Relaxed structures from a DFT study of GaMe3 adsorbed on Ru(0001), with a full layer of H in fcc hollows

They can include metastable forms and reference structures, such as a clean host or a free molecule. Learned potentials proposed many of the starting structures, and made any amorphous part.

A slab (C3GaH25Ru64), relaxed in r2SCAN+rVV10 with the first 32 atoms held:
93
Lattice="10.788 0 0 -5.394 9.3427 0 0 0 28" pbc="T T F"
Ru 0 1.557 5
Ru 2.697 1.557 5
Ru 5.394 1.557 5
Ru 8.091 1.557 5
Ru -1.349 3.893 5
Ru 1.349 3.893 5
Ru 4.045 3.893 5
Ru 6.743 3.893 5
Ru -2.697 6.229 5
Ru 0 6.229 5
Ru 2.697 6.229 5
Ru 5.394 6.229 5
Ru -4.045 8.564 5
Ru -1.349 8.564 5
Ru 1.349 8.564 5
Ru 4.045 8.564 5
Ru 1.349 0.779 7.126
Ru 4.045 0.779 7.126
Ru 6.743 0.779 7.126
Ru 9.44 0.779 7.126
Ru 0 3.114 7.126
Ru 2.697 3.114 7.126
Ru 5.394 3.114 7.126
Ru 8.091 3.114 7.126
Ru -1.349 5.45 7.126
Ru 1.349 5.45 7.126
Ru 4.045 5.45 7.126
Ru 6.743 5.45 7.126
Ru -2.697 7.786 7.126
Ru 0 7.786 7.126
Ru 2.697 7.786 7.126
Ru 5.394 7.786 7.126
Ru 0.005 1.554 9.233
Ru 2.702 1.555 9.233
Ru 5.399 1.555 9.229
Ru 8.096 1.554 9.233
Ru -1.343 3.89 9.232
Ru 1.353 3.89 9.233
Ru 4.05 3.89 9.232
Ru 6.748 3.89 9.232
Ru -2.692 6.225 9.229
Ru 0.005 6.226 9.233
Ru 2.703 6.225 9.229
Ru 5.399 6.226 9.232
Ru -4.041 8.562 9.233
Ru -1.343 8.561 9.233
Ru 1.353 8.561 9.233
Ru 4.051 8.562 9.233
Ru 1.353 0.776 11.338
Ru 4.055 0.774 11.336
Ru 6.747 0.775 11.336
Ru 9.451 0.776 11.339
Ru 0.008 3.106 11.339
Ru 2.707 3.111 11.337
Ru 5.401 3.109 11.337
Ru 8.096 3.111 11.337
Ru -1.343 5.447 11.336
Ru 1.358 5.447 11.336
Ru 4.051 5.447 11.337
Ru 6.751 5.446 11.337
Ru -2.689 7.779 11.336
Ru 0.008 7.781 11.339
Ru 2.704 7.779 11.336
Ru 5.402 7.778 11.337
H -1.348 2.333 12.371
H 1.368 2.336 12.371
H 4.052 2.329 12.376
H 6.755 2.33 12.375
H -2.686 4.663 12.375
H 0.01 4.678 12.357
H 2.705 4.663 12.375
H 5.404 4.666 12.37
H -4.036 7.004 12.375
H -1.339 7.001 12.375
H 1.359 7.001 12.376
H 4.057 7.004 12.375
H -2.678 9.331 12.358
H 0.009 9.337 12.376
H 2.697 9.332 12.355
H 5.401 9.327 12.371
H 2.495 1.079 14.673
H 8.192 1.101 14.656
H -0.921 3.965 14.656
H 0.855 3.955 14.675
H -3.796 8.888 14.657
H 3.68 8.901 14.666
Ga -0.049 1.534 14.92
C 1.642 0.544 15.093
C 9.036 0.563 15.09
C -0.04 3.494 15.094
H 1.826 0.425 16.167
H 8.842 0.459 16.164
H -0.05 3.712 16.168

A slab (C3GaH25Ru64), relaxed in r2SCAN+rVV10 with the first 32 atoms held:
93
Lattice="10.788 0 0 -5.394 9.3427 0 0 0 28" pbc="T T F"
Ru 0 1.557 5
Ru 2.697 1.557 5
Ru 5.394 1.557 5
Ru 8.091 1.557 5
Ru -1.349 3.893 5
Ru 1.349 3.893 5
Ru 4.045 3.893 5
Ru 6.743 3.893 5
Ru -2.697 6.229 5
Ru 0 6.229 5
Ru 2.697 6.229 5
Ru 5.394 6.229 5
Ru -4.045 8.564 5
Ru -1.349 8.564 5
Ru 1.349 8.564 5
Ru 4.045 8.564 5
Ru 1.349 0.779 7.126
Ru 4.045 0.779 7.126
Ru 6.743 0.779 7.126
Ru 9.44 0.779 7.126
Ru 0 3.114 7.126
Ru 2.697 3.114 7.126
Ru 5.394 3.114 7.126
Ru 8.091 3.114 7.126
Ru -1.349 5.45 7.126
Ru 1.349 5.45 7.126
Ru 4.045 5.45 7.126
Ru 6.743 5.45 7.126
Ru -2.697 7.786 7.126
Ru 0 7.786 7.126
Ru 2.697 7.786 7.126
Ru 5.394 7.786 7.126
Ru 0.005 1.554 9.232
Ru 2.702 1.555 9.235
Ru 5.399 1.554 9.232
Ru 8.096 1.554 9.234
Ru -1.344 3.89 9.231
Ru 1.354 3.89 9.232
Ru 4.05 3.89 9.232
Ru 6.748 3.89 9.232
Ru -2.691 6.226 9.231
Ru 0.005 6.225 9.235
Ru 2.703 6.226 9.231
Ru 5.399 6.226 9.234
Ru -4.04 8.561 9.231
Ru -1.344 8.562 9.23
Ru 1.353 8.562 9.233
Ru 4.051 8.562 9.231
Ru 1.355 0.772 11.337
Ru 4.055 0.773 11.339
Ru 6.749 0.775 11.338
Ru 9.448 0.773 11.338
Ru 0.006 3.111 11.335
Ru 2.706 3.112 11.339
Ru 5.403 3.107 11.334
Ru 8.099 3.111 11.338
Ru -1.342 5.445 11.339
Ru 1.356 5.444 11.336
Ru 4.051 5.446 11.339
Ru 6.753 5.446 11.336
Ru -2.689 7.781 11.337
Ru 0.006 7.784 11.337
Ru 2.706 7.783 11.335
Ru 5.401 7.783 11.339
H -1.338 2.329 12.374
H 1.353 2.324 12.353
H 4.056 2.325 12.372
H 6.754 2.331 12.374
H -2.688 4.665 12.377
H 0.007 4.666 12.373
H 2.713 4.666 12.386
H 5.41 4.668 12.35
H -4.037 7.002 12.373
H -1.337 7 12.374
H 1.353 7.01 12.353
H 4.059 7 12.373
H -5.384 9.336 12.378
H -2.685 9.34 12.373
H 0.011 9.337 12.378
H 2.707 9.338 12.374
H 2.481 2.05 14.671
H 0.923 2.903 14.72
H 5.308 3.789 14.692
H 5.265 5.565 14.699
H 0.827 6.197 14.692
H 2.338 7.13 14.685
Ga 2.863 4.607 14.951
C 1.936 2.88 15.125
C 4.822 4.665 15.127
C 1.827 6.27 15.121
H 1.858 2.67 16.198
H 5.047 4.666 16.199
H 1.709 6.467 16.193

A slab (C3GaH25Ru64), relaxed in r2SCAN+rVV10 with the first 32 atoms held:
93
Lattice="10.788 0 0 -5.394 9.3427 0 0 0 28" pbc="T T F"
Ru 0 1.557 5
Ru 2.697 1.557 5
Ru 5.394 1.557 5
Ru 8.091 1.557 5
Ru -1.349 3.893 5
Ru 1.349 3.893 5
Ru 4.045 3.893 5
Ru 6.743 3.893 5
Ru -2.697 6.229 5
Ru 0 6.229 5
Ru 2.697 6.229 5
Ru 5.394 6.229 5
Ru -4.045 8.564 5
Ru -1.349 8.564 5
Ru 1.349 8.564 5
Ru 4.045 8.564 5
Ru 1.349 0.779 7.126
Ru 4.045 0.779 7.126
Ru 6.743 0.779 7.126
Ru 9.44 0.779 7.126
Ru 0 3.114 7.126
Ru 2.697 3.114 7.126
Ru 5.394 3.114 7.126
Ru 8.091 3.114 7.126
Ru -1.349 5.45 7.126
Ru 1.349 5.45 7.126
Ru 4.045 5.45 7.126
Ru 6.743 5.45 7.126
Ru -2.697 7.786 7.126
Ru 0 7.786 7.126
Ru 2.697 7.786 7.126
Ru 5.394 7.786 7.126
Ru 0.005 1.555 9.231
Ru 2.702 1.555 9.232
Ru 5.399 1.555 9.232
Ru 8.096 1.554 9.233
Ru -1.343 3.89 9.233
Ru 1.354 3.89 9.232
Ru 4.051 3.89 9.233
Ru 6.748 3.89 9.232
Ru -2.692 6.226 9.232
Ru 0.005 6.226 9.232
Ru 2.702 6.226 9.233
Ru 5.399 6.225 9.231
Ru -4.04 8.562 9.232
Ru -1.343 8.562 9.231
Ru 1.353 8.561 9.233
Ru 4.051 8.561 9.232
Ru 1.357 0.774 11.339
Ru 4.057 0.776 11.334
Ru 6.75 0.775 11.338
Ru 9.444 0.776 11.334
Ru 0.008 3.11 11.337
Ru 2.705 3.11 11.338
Ru 5.402 3.11 11.338
Ru 8.099 3.11 11.338
Ru -1.341 5.446 11.338
Ru 1.356 5.446 11.338
Ru 4.054 5.446 11.337
Ru 6.751 5.442 11.334
Ru -2.69 7.781 11.337
Ru 0.008 7.782 11.337
Ru 2.705 7.782 11.338
Ru 5.402 7.783 11.338
H -1.338 2.333 12.373
H 1.362 2.329 12.371
H 4.055 2.334 12.373
H 6.752 2.33 12.375
H -2.684 4.665 12.374
H 0.009 4.666 12.374
H 2.708 4.665 12.374
H 5.403 4.666 12.374
H -4.031 7.004 12.36
H -1.339 7 12.371
H 1.359 7.003 12.374
H 4.054 7.003 12.37
H -5.38 9.333 12.364
H -2.693 9.338 12.36
H 0.012 9.334 12.374
H 2.705 9.335 12.374
H 9.872 0.549 14.718
H 3.544 0.63 14.716
H 0.427 1.71 14.685
H 6.782 6.067 14.732
H 5.105 6.649 14.679
H -1.516 8.229 14.678
Ga -4.057 8.645 14.996
C 0.06 0.791 15.144
C 6.081 6.794 15.145
C -2.128 9.006 15.14
H -0.088 0.993 16.211
H 5.969 6.574 16.213
H -1.878 9.03 16.206

The free adsorbate (C3GaH9), relaxed in r2SCAN+rVV10:
13
C3GaH9
Ga 0.001 0 -0.006
C -1.696 -0.981 0.011
H -2.299 -0.679 0.871
H -1.565 -2.063 0.044
H -2.28 -0.732 -0.88
C -0.001 1.96 0.004
H -0.999 2.388 -0.095
H 0.627 2.349 -0.801
H 0.433 2.323 0.94
C 1.699 -0.979 -0.021
H 1.769 -1.619 0.863
H 1.742 -1.643 -0.888
H 2.57 -0.325 -0.043

A slab (C3GaH25Ru64), relaxed in rev-vdW-DF2 with the first 32 atoms held:
93
Lattice="10.8452 0 0 -5.4226 9.3922 0 0 0 28.1484" pbc="T T F"
Ru 0 1.565 5.027
Ru 2.711 1.565 5.027
Ru 5.423 1.565 5.027
Ru 8.134 1.565 5.027
Ru -1.356 3.914 5.027
Ru 1.356 3.914 5.027
Ru 4.066 3.914 5.027
Ru 6.779 3.914 5.027
Ru -2.711 6.262 5.027
Ru 0 6.262 5.027
Ru 2.711 6.262 5.027
Ru 5.423 6.262 5.027
Ru -4.066 8.609 5.027
Ru -1.356 8.609 5.027
Ru 1.356 8.609 5.027
Ru 4.066 8.609 5.027
Ru 1.356 0.783 7.164
Ru 4.066 0.783 7.164
Ru 6.779 0.783 7.164
Ru 9.49 0.783 7.164
Ru 0 3.131 7.164
Ru 2.711 3.131 7.164
Ru 5.423 3.131 7.164
Ru 8.134 3.131 7.164
Ru -1.356 5.479 7.164
Ru 1.356 5.479 7.164
Ru 4.066 5.479 7.164
Ru 6.779 5.479 7.164
Ru -2.711 7.827 7.164
Ru 0 7.827 7.164
Ru 2.711 7.827 7.164
Ru 5.423 7.827 7.164
Ru 0.005 1.562 9.28
Ru 2.716 1.563 9.281
Ru 5.428 1.563 9.279
Ru 8.139 1.562 9.281
Ru -1.351 3.911 9.281
Ru 1.361 3.911 9.281
Ru 4.072 3.911 9.281
Ru 6.783 3.911 9.281
Ru -2.707 6.258 9.279
Ru 0.005 6.259 9.281
Ru 2.717 6.258 9.279
Ru 5.428 6.259 9.281
Ru -4.062 8.607 9.281
Ru -1.35 8.607 9.281
Ru 1.36 8.607 9.281
Ru 4.072 8.607 9.281
Ru 1.36 0.78 11.396
Ru 4.075 0.779 11.395
Ru 6.783 0.779 11.395
Ru 9.499 0.78 11.396
Ru 0.007 3.124 11.396
Ru 2.72 3.128 11.396
Ru 5.429 3.126 11.396
Ru 8.139 3.128 11.395
Ru -1.35 5.476 11.395
Ru 1.363 5.476 11.395
Ru 4.073 5.476 11.396
Ru 6.786 5.475 11.396
Ru -2.704 7.822 11.395
Ru 0.007 7.823 11.398
Ru 2.718 7.821 11.395
Ru 5.43 7.821 11.395
H -1.352 2.345 12.44
H 1.371 2.347 12.439
H 4.073 2.342 12.443
H 6.79 2.342 12.443
H -2.7 4.689 12.443
H 0.009 4.698 12.429
H 2.718 4.689 12.443
H 5.431 4.691 12.439
H -4.059 7.042 12.443
H -1.347 7.039 12.443
H 1.365 7.039 12.443
H 4.077 7.042 12.443
H -5.415 9.38 12.439
H -2.697 9.384 12.43
H 0.009 9.387 12.443
H 2.714 9.384 12.429
H 2.525 1.104 14.815
H 8.256 1.11 14.811
H -0.923 3.986 14.809
H 0.869 3.984 14.819
H -3.796 8.946 14.813
H 3.728 8.949 14.817
Ga -0.032 1.549 15.109
C 1.679 0.558 15.256
C 9.098 0.563 15.257
C -0.03 3.528 15.257
H 1.888 0.436 16.334
H 8.888 0.446 16.334
H -0.035 3.768 16.334

A slab (C3GaH25Ru64), relaxed in vdW-DF2 with the first 32 atoms held:
93
Lattice="11.1785 0 0 -5.5893 9.6809 0 0 0 29.0136" pbc="T T F"
Ru 0 1.613 5.181
Ru 2.795 1.613 5.181
Ru 5.589 1.613 5.181
Ru 8.384 1.613 5.181
Ru -1.398 4.034 5.181
Ru 1.398 4.034 5.181
Ru 4.191 4.034 5.181
Ru 6.987 4.034 5.181
Ru -2.795 6.455 5.181
Ru 0 6.455 5.181
Ru 2.795 6.455 5.181
Ru 5.589 6.455 5.181
Ru -4.191 8.874 5.181
Ru -1.398 8.874 5.181
Ru 1.398 8.874 5.181
Ru 4.191 8.874 5.181
Ru 1.398 0.807 7.384
Ru 4.191 0.807 7.384
Ru 6.987 0.807 7.384
Ru 9.782 0.807 7.384
Ru 0 3.227 7.384
Ru 2.795 3.227 7.384
Ru 5.589 3.227 7.384
Ru 8.384 3.227 7.384
Ru -1.398 5.647 7.384
Ru 1.398 5.647 7.384
Ru 4.191 5.647 7.384
Ru 6.987 5.647 7.384
Ru -2.795 8.068 7.384
Ru 0 8.068 7.384
Ru 2.795 8.068 7.384
Ru 5.589 8.068 7.384
Ru 0.006 1.61 9.564
Ru 2.801 1.611 9.566
Ru 5.595 1.611 9.565
Ru 8.389 1.611 9.565
Ru -1.392 4.031 9.565
Ru 1.403 4.031 9.566
Ru 4.197 4.03 9.567
Ru 6.992 4.03 9.567
Ru -2.789 6.451 9.565
Ru 0.005 6.451 9.567
Ru 2.8 6.451 9.565
Ru 5.595 6.451 9.566
Ru -4.186 8.871 9.565
Ru -1.391 8.871 9.567
Ru 1.402 8.871 9.567
Ru 4.197 8.871 9.565
Ru 1.402 0.804 11.743
Ru 4.199 0.803 11.747
Ru 6.991 0.804 11.746
Ru 9.79 0.804 11.744
Ru 0.006 3.221 11.743
Ru 2.802 3.224 11.747
Ru 5.596 3.222 11.748
Ru 8.389 3.224 11.746
Ru -1.392 5.644 11.747
Ru 1.405 5.644 11.747
Ru 4.197 5.644 11.747
Ru 6.994 5.644 11.748
Ru -2.788 8.063 11.747
Ru 0.006 8.063 11.749
Ru 2.801 8.062 11.746
Ru 5.596 8.062 11.746
H -1.393 2.414 12.767
H 1.406 2.418 12.766
H 4.196 2.416 12.771
H 6.995 2.417 12.771
H -2.787 4.834 12.771
H 0.006 4.84 12.761
H 2.799 4.834 12.771
H 5.595 4.837 12.767
H -4.187 7.259 12.771
H -1.391 7.257 12.771
H 1.403 7.257 12.771
H 4.2 7.259 12.771
H -5.586 9.677 12.767
H -2.786 9.676 12.761
H 0.006 9.677 12.771
H 2.798 9.676 12.757
H 8.479 1.078 15.337
H -0.988 3.949 15.327
H -4.073 9.171 15.326
H 3.761 9.206 15.334
H 2.426 1.021 15.36
H 0.793 3.927 15.354
Ga -0.134 1.495 15.722
C 1.601 0.464 15.811
C 9.284 0.508 15.805
C -0.11 3.514 15.808
H 1.842 0.298 16.866
H 9.026 0.362 16.859
H -0.122 3.807 16.863
